Zr4PtZn (Cmmm)

Zr4PtZn was derived from Hf4PdZn (Cmmm; itself a constructed crystal) by replacing Pd by Pt, then replacing Hf by Zr.

Structure relaxed by r2SCAN in our DFT code. Relaxed separately: the hybrid HSE06 (our DFT code), PBEsol (our DFT code) and the machine-learned potential PET-OMAD-S.

Computing times, on virtual CPUs of a shared AMD EPYC server
Method | k-points | One run
r2SCAN (our DFT code) | 9×9×8 | 72 s on 1 CPU
PBEsol (our DFT code) | 9×9×8 | 49 s on 1 CPU
TM (VASP) | 9×9×8 | not given
r2SCAN+SOC (our DFT code) | 9×9×8 | 73 s on 2 CPUs
HSE06 (our DFT code) | 7×7×7 | 38 s on 6 CPUs
PET-OMAD-S | n/a | under 1 s on 1 CPU
One run is the wall time to compute the 6-atom cell from scratch, at fixed geometry with those k-points, plus any analysis of its bands, orbitals and charges, which differs between methods.

HSE06 tends to make a metal's bands too wide and its moments too large, so a GGA is often nearer to measurement. The density of states is a broadened average over interpolated bands, and can be 20% or more from the value at the Fermi level itself.

{"space_group": "Cmmm (No. 65)", "abc_angstrom": [4.599, 11.403, 4.63], "angles": [90, 90, 90], "sites": [["Zn", "2c", 0, 0.5, 0.5], ["Pt", "2a", 0, 0, 0], ["Zr", "4i", 0, 0.345, 0], ["Zr", "4j", 0, 0.1574, 0.5]]}

Property | r2SCAN | HSE06 | PBEsol | PET-OMAD-S
Formation energy (eV/atom) | −0.487 | −0.503 | −0.446 | −0.452
Volume per atom (Å³) | 20.24 | 20.25 | 19.63 | 19.56
Bulk modulus (GPa) | n/a | 127 | 130 | 118
Density of states at E_F (states/eV per atom) | 0.69 | 0.52 | 0.72 | n/a
Shear modulus (GPa) | n/a | 47 | 41 | 36
Debye temperature from elasticity (K) | n/a | 287 | 266 | 251
Highest phonon at Γ (cm⁻¹) | 219 | 225 | 219 | 216

It has no band gap in r2SCAN, and the states at the Fermi level are mainly Zr d. It has none in HSE06 either.

At 0 K, r2SCAN finds no imaginary vibration at the zone centre, though PET-OMAD-S finds a vibration that is very soft or unstable.